Relaxed structures: amorphous Si50B40Li10 oxide

A learned potential made each cell by melting and quenching, and DFT then relaxed it at 0 K.

A cell of the glass, with its volume free (B16Li4O64Si19), relaxed in r2SCAN+rVV10:
103
Lattice="10.9377 0 0 0 10.9377 0 0 0 10.9377" pbc="T T T"
Si 10.657 3.01 0.052
Si 3.788 3.932 0.148
B 6.282 4.924 0.137
B 8.939 8.342 0.26
B 1.554 5.092 0.503
O 4.343 0.679 0.563
O 9.314 7.05 0.618
O 0.582 1.809 0.736
O 5.211 4.396 0.771
O 7.401 5.219 0.858
O 9.501 9.384 0.946
B 8.172 2.838 0.978
O 9.43 3.397 1.03
Li 0.499 8.988 1.117
O 3.048 3.116 1.319
B 0.141 0.833 1.573
Si 8.25 6.345 1.617
Li 5.667 10.798 1.581
O 1.184 5.72 1.659
O 1.044 10.756 1.939
O 9.799 0.747 1.975
O 7.239 7.597 1.97
O 7.488 2.669 2.112
O 7.362 10.618 2.145
Si 8.873 10.329 2.204
B 5.995 7.604 2.521
B 2.204 0.105 2.635
O 2.937 7.454 2.647
O 5.228 8.733 2.555
O 5 2.087 2.83
Si 3.455 2.529 2.761
Si 1.564 6.658 2.917
O 3.079 10.065 2.886
O 8.935 5.781 2.957
O 5.465 6.45 3.044
O 0.413 7.818 2.992
O 2.409 1.357 3.103
Si 6.447 2.628 3.3
Si 3.759 8.688 3.278
O 9.468 9.569 3.544
O 3.159 3.702 3.846
O 6.294 4.108 3.907
Si 10.488 8.525 4.211
Si 5.924 5.591 4.331
O 1.682 5.831 4.305
O 7.027 1.666 4.478
O 0.552 3.514 4.529
Si 8.799 6.045 4.563
Si 1.975 4.288 4.752
O 7.248 6.346 4.917
O 3.884 8.58 4.891
O 9.693 7.324 4.975
O 0.607 9.18 5.226
O 9.241 4.711 5.346
O 4.736 5.666 5.43
B 6.219 1.244 5.475
O 4.943 1.723 5.587
Si 10.311 3.554 5.654
O 9.581 2.122 5.779
O 3.612 10.754 5.827
O 0.435 0.516 5.903
B 10.07 0.868 6.03
B 3.911 9.428 5.971
O 2.353 4.059 6.338
B 0.698 10.1 6.281
O 6.587 0.293 6.392
B 4.115 0.965 6.39
O 9.217 10.827 6.487
B 5.03 5.615 6.762
O 0.106 3.87 7.078
O 6.139 4.909 7.15
O 4.277 8.959 7.191
B 1.436 3.58 7.265
Si 7.844 10.875 7.331
O 0.999 9.749 7.514
O 3.882 1.396 7.641
O 4.281 6.32 7.652
O 7.598 9.362 7.848
O 1.783 2.79 8.315
O 7.792 6.651 8.305
Si 4.314 7.795 8.304
Si 7.123 5.148 8.414
Li 1.046 8.151 8.432
O 7.991 1.115 8.458
O 8.113 3.862 8.462
Si 7.289 8.129 8.847
Si 3.084 2.005 8.89
O 5.693 8.024 9.132
O 2.945 7.852 9.173
Li 1.042 10.626 9.165
Si 8.413 2.46 9.256
O 10.011 2.433 9.603
O 3.955 3.085 9.722
O 6.206 5.148 9.743
O 2.613 0.726 9.787
B 2.478 8.804 10.106
O 8.066 8.551 10.191
O 1.148 8.908 10.255
B 3.516 0.056 10.732
O 7.625 2.483 10.691
O 3.412 9.598 10.695
O 0.663 4.29 10.773
O 2.816 5.235 10.906

A cell of the glass, with its volume free (B14Li4O61Si19), relaxed in r2SCAN+rVV10:
98
Lattice="11.0804 0 0 0 11.0804 0 0 0 11.0804" pbc="T T T"
O 10.542 1.049 0.188
O 8.127 2.799 0.195
Si 3.038 7.068 0.157
O 5.932 4.369 0.328
B 9.395 0.374 0.448
O 2.044 1.239 0.516
O 4.372 2.642 0.458
O 6.323 7.009 0.474
B 5.301 10.549 0.501
Si 0.635 2.081 0.551
B 0.436 6.457 0.679
O 1.783 6.498 1.025
O 3.955 8.102 1.023
O 6.086 9.564 1.057
Si 3.478 1.516 1.191
O 4.435 0.165 1.29
B 5.182 3.596 1.308
Si 5.549 8.054 1.422
O 10.586 6.008 1.52
O 9.366 10.529 1.476
Si 7.773 3.245 1.689
O 0.372 2.748 1.987
O 8.273 4.772 1.992
O 6.218 2.848 2.09
O 4.287 4.36 2.144
B 8.496 10.3 2.505
Si 9.549 5.536 2.641
O 3.278 2 2.719
O 8.67 2.455 2.831
Li 5.871 0.943 2.99
O 5.83 7.721 2.951
O 8.381 9.06 3.022
O 7.78 0.281 3.062
Si 3.445 3.557 3.259
B 9.388 8.185 3.309
Si 0.477 3.484 3.427
O 9.067 6.868 3.412
B 8.616 1.319 3.538
O 1.963 4.132 3.548
O 10.671 8.684 3.471
O 10.404 4.591 3.634
B 5.249 8.307 4.048
O 4.061 7.753 4.467
O 9.353 1.067 4.646
O 0.276 2.415 4.612
O 4.307 3.44 4.609
O 5.769 9.449 4.582
O 5.01 0.853 4.816
O 1.779 8.124 4.858
B 3.065 8.585 4.927
Si 0.388 8.955 4.85
O 0.807 10.495 5.2
B 10.459 1.624 5.254
O 3.376 9.838 5.374
Si 5.084 2.352 5.493
O 6.666 2.701 5.571
Si 4.903 10.444 5.593
O 10.399 8.496 5.984
B 7.403 3.528 6.373
O 10.78 1.235 6.535
Si 0.853 0.108 6.693
O 8.692 3.184 6.69
O 4.367 2.391 6.926
O 6.825 4.666 6.887
O 5.305 10.555 7.094
O 2.284 0.708 7.187
Si 10.606 8.729 7.573
O 7.906 6.999 7.658
O 0.395 10.089 7.791
Si 3.271 1.761 7.916
O 0.467 7.496 8.016
O 10.88 3.541 8.143
Si 7.401 5.555 8.135
Si 9.28 3.342 8.222
B 7.998 8.177 8.412
O 9.233 8.834 8.383
O 2.372 2.944 8.527
Li 5.541 9.474 8.483
O 8.624 4.727 8.798
O 1.544 5.321 9.039
O 8.816 2.098 9.1
Si 1.098 3.77 9.06
O 7.006 8.65 9.136
O 4.192 1.256 9.163
O 6.183 5.652 9.208
Si 1.106 6.85 9.31
B 5.45 0.962 9.622
O 6.479 1.832 9.663
Li 5.216 3.262 9.917
O 2.39 7.703 9.876
B 7.958 1.84 10.203
O 5.554 10.789 10.257
Li 7.44 9.884 10.396
O 0.015 6.855 10.518
O 0.749 3.293 10.57
Si 5.667 5.79 10.723
O 4.055 5.935 10.7
O 8.253 0.49 10.781

A cell of the glass, with its volume free (B16Li4O64Si19), relaxed in r2SCAN+rVV10:
103
Lattice="10.8574 0 0 0 10.8574 0 0 0 10.8574" pbc="T T T"
O 7.45 1.56 0.147
B 0.859 7.243 0.136
O 6.906 7.792 0.093
B 0.414 4.811 0.179
B 6.246 8.887 0.244
O 1.07 5.954 0.537
Li 7.667 6.205 0.531
O 10.718 8.013 0.626
O 9.374 10.635 0.742
Li 5.857 0.457 0.809
Si 7.714 3.068 0.795
O 6.316 3.874 0.896
O 0.403 3.746 1.024
Si 4.775 3.571 1.176
O 5.461 9.31 1.359
O 4.685 1.95 1.571
O 0.297 1.107 1.656
B 9.838 7.905 1.701
O 2.476 2.489 1.876
O 9.193 6.668 1.938
O 4.907 6.767 1.943
Si 0.845 2.54 1.978
B 3.438 1.571 2.081
O 8.403 2.776 2.195
Si 10.278 10.579 2.184
O 4.288 4.498 2.395
Si 4.91 8.304 2.499
O 9.601 8.978 2.458
O 3.308 0.39 2.718
B 9.572 5.676 2.844
B 4.563 5.766 2.796
O 3.364 8.695 2.827
O 0.929 9.914 2.765
O 0.067 5.668 3.201
Si 2.436 9.972 3.226
O 9.463 0.518 3.392
O 8.687 4.819 3.358
O 0.52 3.018 3.513
B 8.197 3.427 3.451
O 6.774 3.472 3.798
O 5.892 8.435 3.767
Si 0.682 4.493 4.139
O 4.437 6.065 4.128
B 9.46 1.385 4.406
O 2.238 4.735 4.445
O 8.897 2.618 4.522
O 8.334 7.849 4.813
O 2.47 9.931 4.903
Si 3.693 5.001 5.096
Si 6.834 8.453 5.057
B 9.558 8.273 5.184
O 9.828 9.595 5.236
Si 6.213 3.341 5.281
O 4.614 3.692 5.321
O 10.691 4.618 5.542
O 6.899 10.023 5.524
O 4.453 0.239 5.596
O 10.573 7.397 5.599
B 3.651 10.008 5.622
O 10.108 1.022 5.662
O 6.445 1.839 5.875
B 10.355 10.581 5.987
Si 5.987 0.341 6.189
O 6.988 4.394 6.243
O 6.259 7.432 6.179
Li 1.301 8.594 6.17
Li 9.702 2.892 6.372
Si 10.494 5.969 6.431
O 4.061 8.924 6.352
O 3.416 5.782 6.508
O 2.114 3.611 7.1
O 9.055 5.924 7.119
O 0.257 10.146 7.065
O 0.943 6.058 7.393
Si 7.77 4.98 7.51
Si 2.314 5.179 7.535
B 3.783 8.353 7.563
O 6.066 0.096 7.792
Si 6.271 7.425 7.799
O 1.592 1.068 7.877
O 2.465 8.495 7.947
O 10.677 3.017 8.073
B 0.998 10.733 8.076
Si 1.373 2.637 8.184
O 7.284 8.624 8.204
O 8.399 3.718 8.276
O 6.773 5.977 8.327
O 4.742 7.755 8.309
Si 7.001 10.094 8.811
O 2.891 5.161 9.039
O 8.41 10.821 9.12
B 1.776 8.736 9.151
O 1.189 9.97 9.208
Si 9.612 3.492 9.421
O 2.153 2.945 9.592
B 2.999 4.014 9.795
O 10.679 4.729 9.813
O 9.818 1.961 10.048
O 1.741 7.772 10.075
O 6.163 9.992 10.195
Si 8.832 0.769 10.482
O 3.978 3.941 10.705
O 8.557 4.035 10.69

A cell of the glass, with its volume free (B16Li4O64Si19), relaxed in r2SCAN+rVV10:
103
Lattice="11.2603 0 0 0 11.2603 0 0 0 11.2603" pbc="T T T"
Si 6.062 0.337 0.03
O 4.191 5.345 0.096
O 5.102 8.62 0.134
O 6.941 1.657 0.339
O 9.302 4.113 0.276
B 6.509 8.896 0.342
O 5.955 3.795 0.443
O 6.789 10.296 0.591
O 4.627 0.617 0.776
B 0.076 7.749 0.787
B 5.137 4.771 0.942
Li 8.497 7.139 0.885
B 6.702 2.8 1.047
Li 2.208 5.387 1.049
O 10.149 8.353 1.201
O 2.433 11.032 1.185
O 1.467 3.828 1.469
O 6.946 8.125 1.541
B 3.658 0.241 1.631
B 9.525 4.515 1.578
O 0.913 7.117 1.65
O 10.505 10.692 1.604
O 0.097 1.866 1.842
B 0.374 3.226 1.836
B 9.815 9.574 1.841
O 8.709 5.526 2.104
O 5.211 5.179 2.23
O 7.176 2.939 2.322
O 10.498 4.012 2.329
O 3.205 6.869 2.604
Si 10.579 0.72 2.678
O 8.78 9.582 2.741
O 3.751 0.29 2.996
O 9.012 1.128 2.986
Si 7.474 8.66 2.966
Si 1.732 7.466 3.064
Li 1.768 10.778 3.068
Si 4.34 5.981 3.34
Si 7.614 1.765 3.392
O 6.323 0.756 3.494
O 1.58 8.962 3.497
Si 8.795 6.004 3.677
O 7.947 7.342 3.769
O 0.168 0.2 3.904
O 10.309 6.449 3.977
O 6.382 9.259 4.019
Si 4.817 0.886 4.088
O 1.344 6.388 4.235
O 5.319 6.882 4.223
O 3.702 4.889 4.331
O 4.452 2.422 4.373
B 0.14 5.873 4.553
Li 0.337 9.827 4.668
O 8.236 4.981 4.763
O 7.717 2.431 4.861
Si 5.722 8.18 5.061
Si 4.38 3.764 5.26
O 4.506 0.104 5.457
O 11.253 4.907 5.515
Si 7.462 3.838 5.591
O 5.888 4.185 5.675
O 4.39 8.783 5.736
O 6.664 7.783 6.312
Si 4.026 10.185 6.435
O 8.943 8.468 6.488
O 0.249 9.188 6.5
O 3.472 3.61 6.579
O 2.411 10.143 6.644
B 7.826 7.819 6.977
O 8.025 3.748 7.086
Si 11.258 5.222 7.098
B 1.441 9.378 7.206
O 10.839 6.775 7.298
Si 10.344 8.298 7.283
O 1.468 5.006 7.69
O 4.849 10.356 7.825
Si 2.816 4.166 7.94
O 10.203 4.314 7.897
B 8.878 4.039 8.091
O 7.974 7.163 8.174
O 4.019 1.202 8.507
O 1.54 8.818 8.454
B 4.877 0.144 8.712
O 3.833 5.144 8.71
O 10.272 8.897 8.8
O 2.433 2.921 8.886
B 2.927 1.693 9.166
O 8.393 4.029 9.364
O 5.992 6.218 9.627
Si 0.403 8.878 9.643
O 5.793 0.159 9.705
Si 7.381 7.022 9.669
Si 4.418 6.051 9.887
O 3.646 7.479 9.914
O 2.268 0.955 10.095
O 3.317 9.777 10.34
B 8.723 4.73 10.476
O 8.448 6.09 10.535
O 7.323 8.397 10.467
O 0.722 10.189 10.528
B 4.059 8.633 10.561
O 0.381 7.648 10.704
Si 2.185 10.808 10.84

A cell of the glass, with its volume free (B14Li4O61Si19), relaxed in r2SCAN+rVV10:
98
Lattice="10.9913 0 0 0 10.9913 0 0 0 10.9913" pbc="T T T"
O 10.254 3.205 0.185
B 7.483 6.366 0.301
Si 3.573 9.92 0.322
O 2.837 0.357 0.385
O 1.612 2.565 0.418
Si 5.617 4.602 0.41
B 1.355 5.637 0.385
B 0.539 3.386 0.534
O 6.111 6.141 0.472
O 1.102 6.999 0.476
O 6.933 3.768 0.936
Li 9.516 4.718 1.113
O 0.728 4.722 1.158
O 8.401 6.458 1.236
O 4.35 4.124 1.308
O 6.506 0.628 1.477
O 3.629 9.258 1.801
B 7.079 3.311 2.224
Li 8.759 7.905 2.396
O 8.328 2.887 2.538
O 8.261 10.027 2.641
Si 4.416 3.344 2.728
B 4.564 8.826 2.663
Si 6.781 10.713 2.785
O 3.955 1.774 2.885
O 5.765 9.478 2.868
O 9.574 0.955 3.128
O 6.018 3.342 3.104
O 4.355 7.675 3.387
B 9.326 10.618 3.361
B 9.045 2.167 3.453
O 3.444 4.174 3.729
O 6.781 0.755 4.045
B 3.322 1.188 3.965
O 9.99 9.84 4.218
O 9.022 7.573 4.307
O 3.554 10.865 4.292
O 9.332 2.697 4.68
O 8.469 4.944 4.663
O 6.513 6.794 4.712
O 2.525 1.96 4.797
Si 5.046 7.472 4.841
Si 2.631 3.569 4.999
Si 8.057 6.487 5.037
B 9.265 8.9 5.049
B 9.181 3.923 5.253
O 1.209 4.277 5.297
O 7.913 9.393 5.419
Si 6.602 1.119 5.621
O 4.969 8.918 5.564
O 4.201 6.417 5.735
Si 4.166 10.32 5.719
O 6.555 2.732 5.909
O 5.225 0.474 6.138
O 3.572 3.873 6.283
O 9.981 8.704 6.296
O 7.793 0.498 6.519
O 9.863 4.079 6.458
O 0.018 6.384 6.47
Si 0.324 4.805 6.56
B 7.813 10.101 6.563
O 8.341 6.612 6.666
Si 4.281 5.23 6.799
O 3.076 10.135 6.846
B 5.924 3.292 6.98
Si 9.821 7.314 7.043
O 5.839 4.713 7.054
O 7.638 9.512 7.802
O 1.017 10.228 7.876
B 2.352 10.629 7.896
O 5.414 2.529 7.968
O 1.126 4.635 7.96
Li 7.215 5.733 8.115
O 3.568 5.686 8.159
O 9.708 7.369 8.661
Si 2.088 5.65 8.815
O 2.856 0.378 8.891
O 1.504 7.172 8.871
O 9.618 10.795 8.983
Si 8.216 10.037 9.219
Si 0.198 10.5 9.226
Si 4.72 2.759 9.424
O 3.14 2.646 9.527
B 8.696 7.49 9.57
O 0.629 0.924 9.888
O 5.301 4.227 9.867
O 7.899 6.41 9.887
O 7.368 0.143 10.014
O 8.378 8.7 10.133
Li 9.908 1.733 10.227
O 0.329 9.217 10.221
Si 2.205 1.431 10.263
Si 1.451 8.042 10.253
O 2.176 5.187 10.352
O 2.876 8.781 10.4
O 5.377 1.73 10.463
O 5.11 10.085 10.795
Si 6.066 0.382 10.932
